VWSb4 (Cm)

VWSb4 was modelled from VMoSb4 (Cm; itself a constructed crystal) by replacing Mo by W.

Method
The geometry is from r2SCAN (500 eV cutoff) under symmetry constraints. Values from the hybrid HSE06 and PBEsol follow a separate relaxation.

Computing times, on virtual CPUs of a shared AMD EPYC server
Method | k-points | One run
r2SCAN | 12×12×6 | 3.4 min on 1 CPU
PBEsol | 12×12×6 | 2.6 min on 1 CPU
r2SCAN+SOC | 12×12×6 | 2.5 min on 4 CPUs
HSE06 | 10×10×5 | 95 s on 8 CPUs
PBEsol+DMFT (w2dynamics) | 10×10×10 | not given
One run is the wall time to compute the 6-atom cell from scratch, at fixed geometry with those k-points, plus any analysis of its bands, orbitals and charges, which differs between methods. DMFT's k-points and times are for primitive cells, which can have fewer atoms, and one run covers its bands and all the iterations of its loop.

HSE06 tends to make a metal's bands too wide and its moments too large, so a GGA is often nearer to measurement. The density of states is a broadened average over interpolated bands, and can be 20% or more from the value at the Fermi level itself.

Structure
{"space_group": "Cm (No. 8)", "abc_angstrom": [10.051, 3.644, 8.084], "angles": [90, 120.7, 90], "sites": [["V", "2a", 0.0002, 0, 0.0035], ["W", "2a", 0.3038, 0, 0.3838], ["Sb", "2a", 0.0014, 0, 0.6571], ["Sb", "2a", 0.3075, 0, 0.7394], ["Sb", "2a", 0.5547, 0, 0.2985], ["Sb", "2a", 0.7459, 0, 0.0819]]}

Stability
At 0 K, r2SCAN finds no imaginary vibration at the zone centre. In r2SCAN it is unstable against its elements.

Properties
Formation energy (eV/atom): r2SCAN gives 0.078, HSE06 gives 0.022, PBEsol gives 0.019
Volume per atom (Å³): r2SCAN gives 21.22, HSE06 gives 20.69, PBEsol gives 20.65
Bulk modulus (GPa): PBEsol gives 114
Density of states at E_F (states/eV per atom): r2SCAN gives 0.46, HSE06 gives 0.26, PBEsol gives 0.55
Shear modulus (GPa): PBEsol gives 70
Debye temperature from elasticity (K): PBEsol gives 325

It has no band gap in r2SCAN, and the states at the Fermi level are mainly V d and W d. It has none in HSE06 either. Dynamical mean-field theory (PBEsol+DMFT in w2dynamics; U = 4.9 eV and J = 0.64 eV on V d; a static U of 2 eV on Sb p) describes the paramagnet at 600 K. Such results depend on U and J, and some true Mott insulators stay metals. The paramagnet is a Fermi liquid. It has a mass enhancement of 1.3 and no large unscreened d moment.